Relaxed structures from a DFT study of interstitial Ti in TiSi2 (Fddd)

They can include metastable forms and reference structures, such as a clean host or a free molecule. Learned potentials proposed many of the starting structures, and made any amorphous part.

A periodic cell (Si64Ti33), relaxed in r2SCAN:
97
Lattice="0 8.2276 8.5219 0 -8.2276 8.5219 9.5573 -8.2276 0" pbc="T T T"
Si 6.051 -4.659 2.01
Si 8.371 -8.926 2.117
Ti 8.348 -6.189 2.14
Si 3.589 -3.36 2.115
Ti 1.201 -2.059 2.115
Si 1.211 0.72 2.114
Si 6.285 -6.374 3.636
Si 7.198 -9.557 4.209
Si -0.001 -2.825 4.234
Si 4.8 -2.731 4.24
Si 2.518 -1.358 4.161
Ti 0.148 -0.116 4.242
Ti 2.353 -4.08 4.255
Ti 7.157 -4.091 4.285
Si 2.425 1.32 4.26
Si 0.006 2.725 4.259
Si 4.502 -5.213 4.402
Ti 7.766 -7.2 5.324
Si 1.474 -0.96 6.246
Si 8.359 -13.075 6.385
Ti 8.376 -10.309 6.363
Si 5.97 -8.898 6.389
Si 3.551 -7.492 6.388
Ti 1.174 -6.189 6.402
Ti 5.828 -6.057 6.406
Si 8.335 -4.843 6.439
Si 1.176 -3.442 6.409
Si 5.977 -3.347 6.414
Ti 3.623 -2.092 6.393
Ti 8.361 -2.078 6.387
Si 5.981 -0.714 6.38
Si 3.617 0.719 6.377
Ti 1.236 2.072 6.4
Si 1.199 4.841 6.388
Si 3.458 -4.815 6.487
Si 9.248 -8.027 7.012
Si 9.548 -15.133 8.526
Si 7.184 -13.714 8.502
Ti 9.549 -12.363 8.527
Si 7.155 -11.015 8.507
Si 4.795 -9.55 8.507
Ti 2.385 -8.226 8.515
Ti 7.185 -8.212 8.508
Si 4.765 -6.893 8.534
Si 7.162 -5.474 8.531
Ti 4.775 -4.114 8.533
Si 2.387 -2.813 8.533
Si 7.178 -2.767 8.525
Si 4.775 -1.344 8.514
Si 9.555 -1.336 8.514
Ti 2.367 0 8.495
Ti 7.186 -0.006 8.486
Si 4.758 1.381 8.484
Si 2.448 2.827 8.533
Ti 0.011 4.155 8.521
Si 2.397 5.469 8.505
Si 9.482 -9.741 8.638
Si 2.345 -5.491 8.562
Si 0.168 1.609 8.733
Si 5.808 0.445 10.437
Ti 5.984 -10.265 10.643
Si 3.631 -8.909 10.608
Si 5.986 -7.495 10.644
Si 8.355 -3.406 10.645
Ti 5.965 -2.101 10.649
Si 3.527 -0.773 10.637
Si 8.378 -11.614 10.663
Si 8.35 -8.914 10.668
Ti 3.59 -6.174 10.655
Ti 8.347 -6.166 10.684
Si 1.181 -4.851 10.663
Si 5.978 -4.837 10.655
Si 3.579 -3.414 10.665
Ti 1.196 -2.074 10.673
Si 1.218 0.674 10.686
Ti 3.608 2.054 10.675
Si 1.201 3.399 10.656
Si 9.556 -11.032 12.794
Si 7.174 -9.553 12.785
Ti 4.801 -8.211 12.768
Ti 9.553 -8.235 12.79
Si 7.167 -6.897 12.787
Si 9.552 -5.459 12.79
Si 4.793 -5.449 12.772
Ti 2.376 -4.134 12.788
Ti 7.172 -4.095 12.783
Si 4.777 -2.787 12.782
Si 2.372 -1.344 12.8
Ti 4.74 -0.017 12.77
Si 2.359 1.336 12.793
Si 8.367 -7.504 14.905
Ti 5.98 -6.165 14.902
Si 3.604 -4.829 14.892
Si 5.977 -3.369 14.898
Ti 3.6 -2.039 14.904
Si 1.183 -0.724 14.92
Ti 4.78 -4.099 17.019

A periodic cell (Si64Ti33), relaxed in r2SCAN:
97
Lattice="0 8.2276 8.5219 0 -8.2276 8.5219 9.5573 -8.2276 0" pbc="T T T"
Ti 8.298 -6.212 2.125
Si 5.983 -4.848 2.123
Si 3.608 -3.419 2.115
Ti 1.191 -2.268 2.121
Ti 1.215 0.289 2.106
Si 8.371 -8.975 2.175
Ti 4.777 -8.183 4.24
Si 4.766 -5.439 4.245
Ti 2.372 -4.098 4.237
Si 4.775 -2.793 4.247
Si 2.297 -1.308 4.209
Si 9.51 -11.035 4.282
Si 7.198 -9.526 4.284
Si 7.143 -6.893 4.278
Si 9.464 -5.438 4.335
Ti 7.144 -4.107 4.271
Ti 4.747 -0.019 4.255
Si 2.299 1.331 4.284
Ti 9.5 -8.21 4.357
Si 3.586 -7.475 6.334
Ti 1.183 -6.164 6.337
Ti 3.583 -2.016 6.324
Si 8.367 -13.054 6.392
Ti 8.35 -10.271 6.404
Si 5.969 -8.911 6.389
Si 8.336 -7.471 6.429
Ti 5.96 -6.154 6.383
Si 3.583 -4.786 6.372
Si 8.341 -4.779 6.405
Si 1.161 -3.43 6.358
Si 5.946 -3.381 6.409
Ti 8.363 -2.04 6.407
Si 1.184 -0.685 6.409
Si 5.968 -0.704 6.39
Si 3.561 0.752 6.378
Ti 1.172 2.069 6.419
Si 1.19 4.841 6.365
Si 2.225 -2.469 8.302
Ti 2.449 -8.28 8.396
Si 2.44 -5.69 8.399
Si 7.184 -13.69 8.508
Si 7.185 -11.018 8.543
Si 4.805 -9.6 8.498
Si 9.491 -9.517 8.52
Ti 7.159 -8.23 8.522
Si 0.042 -6.903 8.49
Si 4.806 -6.945 8.493
Si 9.554 -6.886 8.53
Si 7.211 -5.462 8.47
Si 7.162 -2.785 8.518
Si 4.764 -1.347 8.524
Ti 2.386 0.047 8.532
Ti 7.174 -0.013 8.521
Si 4.785 1.32 8.511
Si 2.394 2.777 8.52
Ti 0.004 4.128 8.52
Ti 4.786 4.088 8.51
Si 2.409 5.391 8.486
Si 0.07 6.914 8.547
Ti 0.034 -4.126 8.55
Ti 4.744 -4.127 8.576
Si 2.439 -3.931 9.995
Ti 5.959 -10.299 10.649
Si 3.591 -9.016 10.583
Ti 3.594 -6.221 10.648
Si 6.154 -5.061 10.571
Ti 1.129 -1.942 10.639
Si 3.584 -0.711 10.642
Si 5.969 0.734 10.639
Ti 3.583 2.045 10.639
Si 1.19 3.324 10.64
Si 8.376 -11.65 10.664
Si 8.325 -8.962 10.661
Si 5.965 -7.57 10.659
Ti 8.369 -6.21 10.651
Si 8.343 -3.407 10.65
Ti 6.035 -2.005 10.659
Si 1.186 0.735 10.652
Si 1.047 -5.485 10.807
Si 4.375 -3.757 11.157
Ti 2.361 -4.115 12.711
Si 9.544 -10.992 12.769
Si 7.15 -9.576 12.791
Ti 9.536 -8.229 12.762
Si 7.161 -6.924 12.794
Si 4.718 -5.562 12.85
Si 9.531 -5.44 12.763
Ti 7.136 -4.128 12.784
Si 2.391 -1.337 12.751
Si 2.378 1.338 12.755
Si 4.934 -2.521 12.964
Si 8.375 -7.499 14.919
Ti 5.972 -6.162 14.914
Si 3.553 -4.793 14.896
Ti 3.558 -2.031 14.919
Si 1.173 -0.714 14.862
Si 5.996 -3.427 14.952

A periodic cell (Si64Ti33), relaxed in r2SCAN:
97
Lattice="0 8.2276 8.5219 0 -8.2276 8.5219 9.5573 -8.2276 0" pbc="T T T"
Si 8.47 -8.862 2.1
Ti 8.189 -6.157 2.121
Si 5.911 -4.837 2.128
Si 3.569 -3.362 2.123
Ti 1.195 -2.045 2.129
Si 7.204 -9.552 4.246
Ti 7.208 -4.138 4.239
Si 4.78 -2.794 4.247
Si 7.109 -6.957 4.277
Si 4.782 -5.456 4.258
Ti 2.389 -4.118 4.253
Si 0.011 -2.786 4.258
Si 2.392 -1.332 4.256
Ti 0.012 -0.065 4.303
Si 2.455 1.289 4.315
Si 9.409 -5.8 4.444
Ti 1.174 -6.191 6.322
Si 3.604 -4.814 6.349
Si 8.374 -13.074 6.403
Ti 8.369 -10.274 6.375
Si 5.973 -8.963 6.39
Si 3.586 -7.522 6.376
Si 8.361 -7.522 6.403
Ti 5.973 -6.182 6.39
Si 8.342 -4.814 6.431
Si 1.173 -3.439 6.388
Si 5.973 -3.414 6.39
Ti 3.599 -2.078 6.376
Ti 8.348 -2.078 6.403
Si 1.218 -0.729 6.408
Si 5.973 -0.74 6.39
Si 3.606 0.706 6.403
Si 1.216 4.789 6.392
Ti 1.215 2.036 6.458
Si 2.536 -5.799 8.336
Si 7.06 -10.941 8.424
Si 2.322 -2.615 8.409
Si 9.491 -15.167 8.465
Si 7.135 -13.686 8.484
Si 4.742 -9.551 8.533
Si 9.525 -9.544 8.518
Ti 2.378 -8.292 8.477
Ti 7.167 -8.231 8.521
Si 4.837 -6.956 8.502
Si 9.547 -6.89 8.534
Si 7.165 -5.456 8.522
Ti 4.738 -4.138 8.541
Si 7.166 -2.793 8.533
Si 4.786 -1.324 8.509
Si 9.554 -1.332 8.524
Ti 2.384 0.016 8.53
Ti 7.142 -0.012 8.514
Si 4.771 1.346 8.523
Si 2.392 2.786 8.537
Ti 0 4.11 8.527
Ti 4.757 4.116 8.51
Si 2.379 5.442 8.521
Ti 0.011 -4.164 8.591
Si 2.148 -4.361 10.026
Si 8.063 -11.44 10.478
Ti 5.93 -10.239 10.649
Si 3.591 -0.675 10.635
Si 5.941 0.717 10.639
Si 3.477 -8.863 10.678
Si 8.355 -8.904 10.666
Si 6.005 -7.511 10.662
Ti 1.194 -6.803 10.651
Ti 3.758 -6.157 10.659
Ti 8.371 -6.159 10.65
Si 6.035 -4.837 10.652
Si 8.378 -3.362 10.656
Ti 1.195 -2.026 10.651
Ti 6.016 -2.011 10.652
Si 1.195 0.751 10.65
Ti 3.575 2.068 10.651
Si 1.195 3.41 10.651
Si 3.88 -3.208 10.82
Si 0.239 -4.359 11.277
Ti 2.379 -4.163 12.71
Si 7.161 -9.552 12.792
Ti 4.805 -8.24 12.787
Si 7.176 -6.881 12.778
Si 4.812 -5.458 12.818
Si 9.555 -5.441 12.765
Ti 7.19 -4.112 12.791
Si 2.421 -1.316 12.783
Ti 0.005 0.016 12.772
Ti 4.779 -0.003 12.78
Si 2.4 1.338 12.767
Si 4.886 -2.715 12.875
Si 0.069 -2.613 12.894
Si 8.341 -7.522 14.898
Ti 5.973 -6.18 14.912
Si 3.573 -4.847 14.899
Si 5.973 -3.462 14.911
Ti 3.578 -2.046 14.926
Si 1.171 -0.729 14.893

A periodic cell (Si64Ti33), relaxed in r2SCAN:
97
Lattice="0 8.2276 8.5219 0 -8.2276 8.5219 9.5573 -8.2276 0" pbc="T T T"
Si 8.346 -8.919 2.075
Ti 8.372 -6.153 2.073
Si 5.974 -4.834 2.118
Si 3.592 -3.366 2.144
Ti 1.185 -2.036 2.118
Si 1.202 0.748 2.078
Ti 0.052 -0.02 4.122
Si 7.173 -6.809 4.158
Si 4.807 -5.462 4.247
Ti 7.158 -4.085 4.239
Si 0.029 -2.842 4.238
Si 7.238 -9.573 4.255
Ti 4.818 -8.232 4.284
Si 9.55 -5.542 4.26
Ti 2.413 -4.136 4.266
Si 4.774 -2.773 4.274
Si 2.383 -1.349 4.272
Ti 4.769 0.001 4.277
Si 2.377 1.327 4.276
Ti 8.141 -7.963 6.139
Si 8.411 -4.768 6.269
Si 8.373 -13.131 6.387
Ti 8.363 -10.491 6.395
Si 3.6 -7.513 6.404
Ti 1.207 -6.182 6.387
Ti 5.988 -6.172 6.411
Si 3.607 -4.85 6.392
Si 1.226 -3.39 6.382
Si 5.97 -3.376 6.384
Ti 3.572 -2.05 6.4
Ti 8.368 -2.052 6.383
Si 1.135 -0.681 6.388
Si 5.978 -0.72 6.381
Si 3.579 0.711 6.396
Si 1.209 4.847 6.377
Si 5.894 -9.042 6.472
Ti 1.186 2.054 6.464
Si 8.573 -6.475 7.917
Si 2.643 2.988 8.388
Si 9.556 -15.114 8.493
Si 7.16 -13.672 8.5
Ti 4.794 -12.318 8.525
Ti 9.554 -12.333 8.51
Si 9.503 -9.55 8.49
Ti 2.383 -8.221 8.513
Si 4.747 -6.898 8.549
Si 2.383 -5.44 8.521
Ti 4.74 -4.073 8.529
Ti 9.542 -4.078 8.509
Si 2.386 -2.802 8.518
Si 7.157 -2.702 8.504
Si 4.799 -1.327 8.517
Si 9.553 -1.309 8.503
Ti 2.45 -0.061 8.542
Ti 7.162 0.011 8.498
Si 4.797 1.326 8.515
Si 2.389 5.496 8.528
Si 7.151 -11.05 8.558
Si 4.731 -9.568 8.565
Ti 7.057 -8.284 8.614
Si 6.913 -5.185 8.674
Si 0.913 1.783 9.141
Ti 8.351 -6.161 10.608
Si 1.188 -4.831 10.648
Ti 1.196 -2.098 10.639
Si 5.99 0.727 10.648
Ti 3.574 2.057 10.642
Si 8.368 -11.613 10.653
Ti 5.969 -10.279 10.668
Si 3.561 -8.924 10.672
Si 8.382 -8.93 10.659
Si 5.94 -7.497 10.697
Ti 3.563 -6.163 10.669
Si 5.883 -4.794 10.745
Si 3.573 -3.381 10.663
Si 8.335 -3.362 10.654
Ti 5.985 -2.038 10.671
Si 3.659 -0.756 10.669
Si 1.13 3.556 10.747
Si 1.382 0.423 10.87
Si 7.167 -9.558 12.784
Ti 9.548 -8.256 12.818
Si 7.183 -6.894 12.776
Si 4.775 -5.506 12.793
Si 9.553 -5.498 12.781
Ti 2.388 -4.118 12.774
Ti 7.178 -4.109 12.795
Si 0.001 -2.788 12.777
Si 4.79 -2.791 12.788
Si 2.404 -1.365 12.788
Si 2.433 1.372 12.823
Si 3.654 -4.809 14.834
Si 8.362 -7.524 14.908
Ti 5.982 -6.189 14.904
Si 5.968 -3.417 14.91
Ti 3.596 -2.058 14.915
Si 1.206 -0.724 14.911

A periodic cell (Si64Ti33), relaxed in r2SCAN:
97
Lattice="0 8.2276 8.5219 0 -8.2276 8.5219 9.5573 -8.2276 0" pbc="T T T"
Si 8.384 -8.924 2.078
Ti 8.4 -6.148 2.072
Si 6.003 -4.825 2.108
Si 3.619 -3.388 2.124
Ti 1.225 -2.039 2.095
Si 1.242 0.764 2.063
Ti 0.082 0.004 4.123
Ti 4.819 -8.227 4.245
Si 7.225 -6.83 4.22
Ti 2.429 -4.116 4.24
Ti 7.178 -4.069 4.215
Si 0.055 -2.795 4.212
Si 2.424 -1.342 4.234
Si 2.424 1.338 4.225
Si 0.026 2.674 4.222
Si 7.271 -9.482 4.279
Si 4.835 -5.455 4.254
Si 4.803 -2.775 4.271
Ti 4.792 0.007 4.283
Si 8.56 -4.612 6.172
Ti 8.39 -7.791 6.323
Si 3.528 -7.527 6.281
Si 1.216 -0.716 6.316
Si 8.395 -13.106 6.386
Ti 8.383 -10.438 6.37
Si 6.007 -8.963 6.424
Ti 1.215 -6.162 6.359
Ti 5.987 -6.16 6.434
Si 3.619 -4.825 6.375
Si 1.238 -3.39 6.361
Si 6.022 -3.4 6.405
Ti 3.596 -2.038 6.384
Ti 8.393 -2.015 6.377
Si 6.001 -0.72 6.381
Si 3.596 0.742 6.387
Ti 1.239 2.075 6.39
Si 1.263 4.883 6.363
Si 8.054 -5.866 7.963
Si 4.542 -7.147 8.355
Si 7.185 -13.673 8.5
Ti 4.797 -12.351 8.515
Si 7.173 -11.045 8.534
Si 4.798 -9.633 8.541
Si 9.532 -9.587 8.458
Ti 2.381 -8.259 8.489
Si 0.021 -6.882 8.479
Si 2.394 -5.432 8.494
Ti 0.023 -4.099 8.496
Ti 4.742 -4.044 8.525
Si 2.4 -2.779 8.498
Si 7.189 -2.734 8.513
Si 4.81 -1.3 8.507
Ti 2.44 -0.03 8.513
Ti 7.185 0.015 8.498
Si 4.804 1.335 8.516
Si 2.426 2.778 8.526
Ti 0.08 4.187 8.496
Si 2.434 5.446 8.503
Si 0.018 6.924 8.498
Ti 7.157 -8.245 8.614
Si 0.227 1.118 8.606
Si 6.191 -5.923 9.214
Si 8.401 -11.619 10.634
Ti 8.388 -6.16 10.613
Ti 3.642 -6.146 10.62
Si 1.226 -4.815 10.631
Si 8.378 -3.385 10.621
Si 3.548 -3.322 10.645
Ti 1.217 -2.038 10.628
Si 3.623 -0.696 10.646
Ti 3.625 2.076 10.648
Si 1.227 3.414 10.636
Ti 6.007 -10.295 10.661
Si 8.436 -8.965 10.67
Si 3.606 -8.942 10.652
Ti 6.006 -1.969 10.658
Si 1.283 0.72 10.698
Si 6.025 0.756 10.651
Si 6.083 -7.678 10.822
Si 5.813 -4.484 10.883
Si 7.197 -9.541 12.783
Si 7.225 -6.825 12.802
Si 4.779 -5.484 12.821
Ti 2.415 -4.101 12.766
Ti 7.226 -4.064 12.819
Si 0.034 -2.745 12.759
Si 4.799 -2.748 12.78
Si 2.417 -1.317 12.763
Ti 0.037 0.012 12.777
Si 2.415 1.39 12.757
Si 0.029 2.794 12.758
Si 8.389 -7.517 14.898
Ti 5.997 -6.168 14.914
Si 3.587 -4.827 14.914
Si 5.971 -3.389 14.913
Ti 3.623 -2.038 14.897
Si 1.208 -0.721 14.884

A periodic cell (Si64Ti33), relaxed in r2SCAN:
97
Lattice="0 8.2276 8.5219 0 -8.2276 8.5219 9.5573 -8.2276 0" pbc="T T T"
Si 6.114 -4.535 1.937
Ti 8.353 -6.16 2.111
Ti 1.203 -2.051 2.142
Si 1.232 0.73 2.13
Si 8.395 -8.908 2.154
Si 3.61 -3.398 2.154
Si 5.804 -5.964 3.652
Si 7.182 -9.977 4.268
Ti 7.387 -7.577 4.315
Si 9.523 -5.562 4.282
Ti 2.338 -4.068 4.283
Ti 7.247 -4.081 4.254
Si 0.028 -2.843 4.267
Si 4.803 -2.778 4.263
Si 2.452 -1.326 4.255
Ti 0.175 -0.108 4.288
Si 2.428 1.335 4.273
Si 3.892 -5.879 4.846
Si 8.403 -13.069 6.402
Ti 8.403 -10.241 6.397
Si 6.051 -8.901 6.375
Ti 1.234 -6.174 6.392
Ti 5.989 -6.172 6.356
Si 8.399 -4.853 6.384
Si 1.161 -3.351 6.416
Si 5.986 -3.415 6.374
Ti 8.384 -2.063 6.399
Ti 3.606 -2.018 6.396
Si 6 -0.731 6.39
Si 3.619 0.721 6.395
Ti 1.26 2.068 6.415
Si 1.222 4.82 6.401
Si 3.654 -7.641 6.502
Si 8.508 -7.501 6.498
Si 1.254 -0.715 6.453
Si 3.417 -4.555 6.607
Si 7.191 -13.71 8.488
Ti 4.779 -12.3 8.479
Si 7.205 -10.986 8.515
Si 4.799 -9.537 8.524
Ti 2.401 -8.231 8.536
Si 0.02 -6.907 8.524
Si 4.82 -6.86 8.53
Si 7.189 -5.457 8.511
Ti 0.021 -4.122 8.541
Ti 4.818 -4.11 8.549
Si 2.407 -2.757 8.539
Si 7.185 -2.789 8.522
Si 0.03 -1.315 8.545
Si 4.802 -1.318 8.514
Ti 2.421 0.005 8.534
Ti 7.194 -0.004 8.492
Si 0.031 1.39 8.532
Si 4.78 1.383 8.518
Si 2.425 2.797 8.549
Ti 0.017 4.12 8.532
Si 2.406 5.46 8.53
Si 0.02 6.894 8.528
Ti 7.194 -8.229 8.562
Si 2.377 -5.501 8.577
Si 3.609 -8.954 10.649
Si 3.57 -0.753 10.626
Si 5.923 0.576 10.552
Si 1.137 0.689 10.592
Si 8.428 -11.585 10.655
Ti 6 -10.229 10.655
Si 8.376 -8.957 10.66
Si 5.989 -7.506 10.665
Ti 3.609 -6.173 10.663
Ti 8.372 -6.17 10.653
Si 1.189 -4.854 10.685
Si 5.989 -4.852 10.654
Si 3.592 -3.42 10.66
Si 8.363 -3.381 10.66
Ti 1.21 -2.074 10.662
Ti 5.978 -2.052 10.652
Ti 3.601 2.057 10.719
Si 1.201 3.388 10.66
Si 2.159 1.088 12.674
Si 7.186 -9.568 12.797
Ti 9.543 -8.284 12.789
Ti 4.807 -8.245 12.786
Si 7.184 -6.928 12.782
Si 4.797 -5.477 12.786
Ti 7.187 -4.208 12.787
Ti 2.406 -4.147 12.79
Si 0.033 -2.818 12.802
Si 4.771 -2.844 12.775
Si 2.384 -1.406 12.807
Ti 4.705 -0.068 12.772
Si 0.003 2.755 12.788
Si 8.393 -7.504 14.908
Ti 6 -6.173 14.908
Si 3.607 -4.85 14.911
Si 6.018 -3.379 14.898
Ti 3.627 -2.066 14.914
Si 1.201 -0.753 14.935

A periodic cell (Si64Ti33), relaxed in r2SCAN:
97
Lattice="0 8.2276 8.5219 0 -8.2276 8.5219 9.5573 -8.2276 0" pbc="T T T"
Si 8.368 -8.906 2.115
Ti 8.354 -6.184 2.12
Si 3.585 -3.382 2.141
Ti 1.188 -2.057 2.136
Si 1.197 0.726 2.116
Si 5.98 -4.843 2.151
Si 7.255 -9.596 4.161
Si 9.545 -5.458 4.241
Si 0.018 -2.79 4.242
Ti 0.01 -0.003 4.239
Ti 4.796 -8.228 4.314
Si 7.164 -6.894 4.255
Si 4.761 -5.469 4.285
Ti 2.389 -4.084 4.257
Ti 7.187 -4.106 4.263
Si 4.781 -2.789 4.261
Si 2.393 -1.358 4.256
Ti 4.785 -0.009 4.272
Si 2.388 1.281 4.266
Si 2.729 -7.933 5.844
Si 6.241 -9.215 6.234
Si 1.25 4.8 6.338
Si 8.348 -13.078 6.383
Ti 8.401 -10.328 6.369
Si 8.389 -7.501 6.374
Ti 1.145 -6.109 6.376
Ti 6.041 -6.113 6.405
Si 3.593 -4.802 6.393
Si 8.383 -4.847 6.378
Si 1.207 -3.372 6.378
Si 5.973 -3.369 6.387
Ti 3.598 -2.054 6.378
Ti 8.342 -2.098 6.393
Si 1.204 -0.723 6.359
Si 5.978 -0.733 6.396
Si 3.598 0.713 6.38
Ti 1.202 2.06 6.377
Si 4.593 -7.992 7.095
Si 9.556 -15.11 8.517
Si 7.164 -13.684 8.526
Si 7.177 -11.01 8.531
Si 9.54 -9.533 8.465
Ti 2.395 -8.229 8.494
Ti 7.141 -8.215 8.5
Si 2.405 -5.454 8.501
Si 7.235 -5.391 8.525
Ti 0 -4.108 8.497
Ti 4.776 -4.038 8.538
Si 2.398 -2.766 8.48
Si 7.16 -2.765 8.526
Si 4.758 -1.313 8.532
Ti 2.383 0.011 8.474
Ti 7.158 0.008 8.528
Si 0 1.344 8.512
Si 4.779 1.334 8.51
Si 2.382 2.768 8.515
Ti 0.009 4.121 8.508
Ti 4.775 4.091 8.54
Si 2.347 5.422 8.55
Si 9.5 -1.349 8.578
Si 4.699 -9.747 8.703
Si 4.97 -6.553 8.763
Ti 1.143 -2.065 10.525
Si 8.359 -11.638 10.635
Si 8.358 -8.959 10.626
Ti 8.367 -6.17 10.646
Si 1.171 -4.863 10.614
Si 8.366 -3.385 10.643
Ti 5.964 -2.068 10.647
Si 3.558 -0.671 10.622
Si 1.199 0.604 10.624
Ti 3.604 2.09 10.617
Si 1.192 3.414 10.639
Ti 5.99 -10.289 10.685
Si 3.557 -8.894 10.683
Si 6.003 -7.552 10.701
Ti 3.557 -6.132 10.699
Si 5.984 -4.816 10.66
Si 3.512 -3.323 10.681
Si 5.948 0.704 10.656
Si 2.222 1.547 12.574
Si 0.009 -2.784 12.718
Ti 2.392 -1.63 12.725
Si 7.186 -9.554 12.789
Ti 9.543 -8.221 12.792
Si 7.195 -6.895 12.794
Si 4.811 -5.457 12.793
Si 9.52 -5.413 12.765
Ti 2.399 -4.277 12.772
Ti 7.159 -4.106 12.776
Si 4.776 -2.803 12.826
Si 8.356 -7.518 14.928
Ti 5.985 -6.192 14.917
Si 3.61 -4.886 14.936
Si 5.984 -3.473 14.943
Ti 3.625 -2.086 15.015
Si 0.999 -0.95 15.008

A periodic cell (Si64Ti33), relaxed in r2SCAN:
97
Lattice="0 8.2276 8.5219 0 -8.2276 8.5219 9.5573 -8.2276 0" pbc="T T T"
Si 8.344 -8.947 2.134
Ti 8.366 -6.201 2.13
Si 6.001 -4.898 2.115
Si 3.591 -3.804 2.129
Ti 1.04 -2.162 2.149
Si 1.25 0.611 2.143
Ti 3.386 -1.406 2.172
Si 4.754 -5.433 4.237
Si 4.72 -2.726 4.235
Si 2.373 1.321 4.245
Si 9.519 -10.996 4.314
Si 7.154 -9.561 4.255
Ti 9.512 -8.214 4.276
Si 7.165 -6.904 4.25
Si 9.551 -5.462 4.263
Ti 2.369 -4.067 4.258
Ti 7.145 -4.12 4.253
Si 2.268 -1.327 4.357
Si 3.581 -7.537 6.349
Ti 5.993 -6.127 6.34
Si 8.366 -13.039 6.399
Ti 8.351 -10.277 6.394
Si 5.992 -8.899 6.379
Si 8.348 -7.485 6.41
Ti 1.194 -6.177 6.402
Si 3.567 -4.812 6.376
Si 8.366 -4.821 6.391
Si 1.185 -3.368 6.406
Si 5.973 -3.363 6.385
Ti 3.578 -2.055 6.423
Ti 8.371 -2.057 6.397
Si 1.185 -0.665 6.392
Si 5.952 -0.686 6.391
Si 3.583 0.716 6.372
Ti 1.198 2.066 6.393
Si 1.194 4.84 6.389
Si 4.658 -6.589 8.32
Si 4.85 -9.706 8.412
Si 7.181 -13.702 8.521
Ti 4.794 -12.334 8.513
Si 7.203 -11.035 8.486
Ti 2.419 -8.214 8.494
Si 0.026 -6.908 8.547
Si 7.162 -5.453 8.537
Si 2.344 -5.412 8.516
Ti 0.005 -4.128 8.523
Ti 4.772 -4.056 8.516
Si 2.397 -2.783 8.521
Si 7.163 -2.781 8.511
Si 0.078 -1.365 8.453
Si 4.784 -1.333 8.526
Si 9.54 -1.325 8.512
Ti 2.401 0.004 8.514
Ti 7.163 0 8.524
Si 0.014 1.334 8.521
Si 4.783 1.321 8.514
Si 2.409 2.793 8.521
Ti 0.012 4.122 8.525
Si 2.377 5.492 8.537
Ti 7.171 -8.225 8.58
Si 4.968 -8.019 10.034
Si 8.612 -9.194 10.534
Ti 6.067 -10.35 10.633
Ti 3.526 -6.135 10.637
Si 5.969 -4.833 10.646
Si 8.32 -3.38 10.638
Ti 5.965 -2.072 10.647
Si 3.588 -0.755 10.643
Si 1.212 0.701 10.649
Si 5.975 0.697 10.647
Ti 3.585 1.965 10.648
Si 1.187 3.33 10.65
Si 8.388 -11.688 10.668
Ti 8.434 -6.123 10.666
Si 1.182 -4.872 10.663
Si 3.586 -3.395 10.658
Ti 1.229 -2.11 10.65
Si 6.88 -7.932 11.229
Ti 4.783 -8.227 12.738
Ti 9.538 -8.229 12.774
Si 4.786 -5.47 12.757
Ti 2.388 -4.117 12.781
Ti 7.166 -4.072 12.779
Si 0.014 -2.807 12.796
Si 4.772 -2.785 12.773
Si 2.38 -1.331 12.769
Ti 4.772 0.001 12.769
Si 2.369 1.332 12.785
Si 0.054 2.823 12.799
Si 7.119 -9.695 12.884
Si 7.355 -6.609 12.99
Ti 5.954 -6.164 14.932
Si 3.587 -4.843 14.904
Si 5.97 -3.373 14.897
Ti 3.578 -2.058 14.875
Si 1.195 -0.734 14.907
Si 8.395 -7.555 14.96
